Relaxed structures: Fm-3m LaSe(100) on P63/m Si3N4(10-10)

5 cells of LaSe(100) on 4 of Si3N4(10-10), with [001] along [0001]; the film is strained by −0.1% and −4.6% in the plane and +0.8% along its normal. The learned potential PET-MAD placed the film on the substrate, for up to three pairs of terminations. DFT then relaxed up to 6 Å on each side of the interface, with the rest of the substrate held and the rest of the film rigid, and the same atoms of each slab alone.

The interface (20 La, 96 N, 20 Se and 72 Si atoms), relaxed in r2SCAN+rVV10:
208
Lattice="-5.8054 0 0 -2.9027 -15.1942 0 0 0 43.2" pbc="T T F"
N -6.529 -11.402 6.51
N -3.626 -11.402 6.51
N -6.529 -3.805 6.51
N -3.626 -3.805 6.51
N -6.533 -8.628 6.628
N -3.63 -8.628 6.628
N -3.63 -1.031 6.628
N -0.727 -1.031 6.628
Si -5.082 -7.828 6.689
Si -2.179 -7.828 6.689
Si -5.082 -0.231 6.689
Si -2.179 -0.231 6.689
N -7.983 -13.804 6.811
N -5.08 -13.804 6.811
N -5.08 -6.207 6.811
N -2.178 -6.207 6.811
Si -6.531 -12.862 7.216
Si -3.629 -12.862 7.216
Si -6.531 -5.265 7.216
Si -3.629 -5.265 7.216
Si -6.53 -10.186 7.584
Si -3.628 -10.186 7.584
Si -3.628 -2.588 7.584
Si -0.725 -2.588 7.584
N -5.079 -9.92 8.539
N -2.177 -9.92 8.539
N -5.079 -2.323 8.539
N -2.177 -2.323 8.539
N -6.531 -12.845 8.973
N -3.628 -12.845 8.973
N -6.531 -5.248 8.973
N -3.628 -5.248 8.973
Si -7.982 -12.785 9.915
Si -5.079 -12.785 9.915
Si -5.079 -5.188 9.915
Si -2.177 -5.188 9.915
Si -5.081 -9.795 10.275
Si -2.179 -9.795 10.275
Si -5.081 -2.198 10.275
Si -2.179 -2.198 10.275
N -6.533 -8.961 10.718
N -3.63 -8.961 10.718
N -3.63 -1.364 10.718
N -0.728 -1.364 10.718
N -7.983 -14.179 10.934
N -5.08 -14.179 10.934
N -5.08 -11.391 10.939
N -2.177 -11.391 10.939
N -5.08 -6.582 10.934
N -2.177 -6.582 10.934
N -5.08 -3.794 10.939
N -2.177 -3.794 10.939
Si -6.531 -14.979 11.426
Si -3.628 -14.979 11.426
Si -6.531 -7.382 11.426
Si -3.628 -7.382 11.426
Si -7.982 -11.611 12.662
Si -5.08 -11.611 12.662
Si -5.08 -4.014 12.662
Si -2.177 -4.014 12.662
N -6.531 -7.597 13.141
N -3.628 -7.597 13.141
N -3.628 0 13.141
N -0.726 0 13.141
N -6.531 -12.418 13.161
N -3.628 -12.418 13.161
N -6.531 -4.821 13.161
N -3.628 -4.821 13.161
N -5.08 -10.025 13.362
N -2.177 -10.025 13.362
N -5.08 -2.428 13.362
N -2.177 -2.428 13.362
Si -6.531 -9.189 13.812
Si -3.628 -9.189 13.812
Si -3.628 -1.592 13.812
Si -0.726 -1.592 13.812
Si -6.531 -13.817 14.184
Si -3.628 -13.817 14.184
Si -6.531 -6.22 14.184
Si -3.628 -6.22 14.184
N -7.983 -13.788 15.133
N -5.08 -13.788 15.133
N -5.08 -6.191 15.133
N -2.177 -6.191 15.133
N -6.531 -9.003 15.535
N -3.628 -9.003 15.535
N -3.628 -1.406 15.535
N -0.726 -1.406 15.535
Si -5.08 -8.974 16.483
Si -2.177 -8.974 16.483
Si -5.08 -1.377 16.483
Si -2.177 -1.377 16.483
Si -7.982 -13.602 16.856
Si -5.08 -13.602 16.856
Si -5.08 -6.005 16.856
Si -2.177 -6.005 16.856
N -6.531 -12.766 17.305
N -3.628 -12.766 17.305
N -6.531 -5.169 17.305
N -3.628 -5.169 17.305
N -5.08 -10.373 17.506
N -2.177 -10.373 17.506
N -5.08 -7.597 17.527
N -2.177 -7.597 17.527
N -5.08 -2.776 17.506
N -2.177 -2.776 17.506
N -5.08 0 17.527
N -2.177 0 17.527
Si -6.531 -11.18 18.006
Si -3.628 -11.18 18.006
Si -3.628 -3.583 18.006
Si -0.726 -3.583 18.006
Si -5.08 -7.812 19.241
Si -2.177 -7.812 19.241
Si -5.08 -0.215 19.241
Si -2.177 -0.215 19.241
N -6.531 -11.396 19.701
N -3.628 -11.398 19.702
N -6.531 -8.617 19.717
N -3.628 -8.62 19.722
N -6.532 -3.811 19.738
N -3.628 -3.801 19.741
N -3.628 -1.025 19.756
N -0.726 -1.029 19.753
N -7.982 -13.822 19.916
N -5.08 -13.822 19.916
N -5.078 -6.236 19.986
N -2.179 -6.236 19.986
Si -6.531 -12.986 20.363
Si -3.628 -12.987 20.366
Si -6.531 -5.402 20.438
Si -3.628 -5.391 20.444
Si -6.531 -10.015 20.73
Si -3.628 -10.022 20.736
Si -3.628 -2.419 20.785
Si -0.726 -2.43 20.776
N -5.082 -9.972 21.666
N -2.175 -9.972 21.666
N -5.089 -2.404 21.747
N -2.168 -2.404 21.747
N -6.531 -12.767 22.064
N -3.628 -12.778 22.064
N -6.531 -5.239 22.188
N -3.629 -5.203 22.187
Si -7.976 -12.743 23.012
Si -5.086 -12.743 23.012
Si -5.09 -5.155 23.159
Si -2.167 -5.155 23.159
Si -5.122 -9.913 23.389
Si -2.135 -9.913 23.389
Si -5.037 -2.318 23.48
Si -2.22 -2.318 23.48
N -6.531 -8.997 23.827
N -7.981 -14.252 23.884
N -5.082 -14.252 23.884
N -3.629 -9.113 23.88
N -3.628 -1.438 23.908
N -0.726 -1.482 24.041
N -5.066 -11.445 24.093
N -2.191 -11.444 24.093
N -5.041 -6.596 24.203
N -2.217 -6.596 24.203
Si -3.629 -14.963 24.34
N -5.079 -3.842 24.272
N -2.178 -3.842 24.271
Si -3.629 -7.536 24.451
Si -6.531 -15.007 24.609
Si -6.531 -7.49 24.771
La -3.629 -11.4 25.937
La -3.628 -4.976 26.097
La -0.725 -2.671 26.342
Se -3.631 -14.677 26.787
Se -3.627 -8.119 26.852
Se -6.53 -11.47 27.404
Se -6.53 -5.378 27.405
Se -3.628 -2.34 27.424
La -6.535 -14.473 27.54
La -6.529 -8.479 27.535
Se -3.626 -11.42 30.334
Se -3.625 -5.348 30.342
Se -0.728 -2.288 30.281
La -6.528 -5.313 30.435
Se -6.528 -14.47 30.511
La -3.626 -14.452 30.533
La -6.529 -11.421 30.456
Se -6.532 -8.358 30.502
La -3.629 -8.375 30.502
La -3.631 -2.326 30.466
La -6.53 -14.443 33.514
Se -3.628 -14.444 33.454
Se -6.531 -11.405 33.454
La -3.628 -11.404 33.514
La -6.53 -8.365 33.514
Se -3.628 -8.366 33.454
Se -6.531 -5.327 33.454
La -3.628 -5.326 33.514
Se -3.628 -2.288 33.454
La -0.725 -2.287 33.514
La -3.632 -14.436 36.369
La -6.535 -11.398 36.369
La -3.632 -8.359 36.369
La -6.535 -5.32 36.369
La -3.632 -2.281 36.369
Se -6.534 -14.437 36.71
Se -3.632 -11.398 36.71
Se -6.534 -8.359 36.71
Se -3.632 -5.32 36.71
Se -0.729 -2.281 36.71

The strained slab of Fm-3m LaSe(100) alone (20 La and 20 Se atoms), relaxed in r2SCAN+rVV10:
40
Lattice="-5.8054 0 0 -2.9027 -15.1942 0 0 0 23.04" pbc="T T F"
Se -3.623 -14.455 6.722
Se -6.526 -11.416 6.722
Se -3.623 -8.377 6.722
Se -6.526 -5.338 6.722
Se -3.623 -2.3 6.722
La -6.526 -14.455 7.094
La -3.623 -11.416 7.094
La -6.526 -8.377 7.094
La -3.623 -5.338 7.094
La -0.721 -2.3 7.094
La -3.623 -14.457 9.889
La -6.526 -11.418 9.889
La -3.623 -8.38 9.889
La -6.526 -5.341 9.889
La -3.623 -2.302 9.889
Se -6.526 -14.457 10.046
Se -3.623 -11.418 10.046
Se -6.526 -8.38 10.046
Se -3.623 -5.341 10.046
Se -0.72 -2.302 10.046
Se -3.623 -14.459 13.007
Se -6.525 -11.42 13.007
Se -3.623 -8.382 13.007
Se -6.525 -5.343 13.007
Se -3.623 -2.304 13.007
La -6.524 -14.458 13.067
La -3.622 -11.419 13.067
La -6.524 -8.38 13.067
La -3.622 -5.341 13.067
La -0.719 -2.303 13.067
La -3.626 -14.452 15.922
La -6.529 -11.413 15.922
La -3.626 -8.374 15.922
La -6.529 -5.335 15.922
La -3.626 -2.296 15.922
Se -6.529 -14.452 16.263
Se -3.626 -11.413 16.263
Se -6.529 -8.374 16.263
Se -3.626 -5.335 16.263
Se -0.723 -2.297 16.263
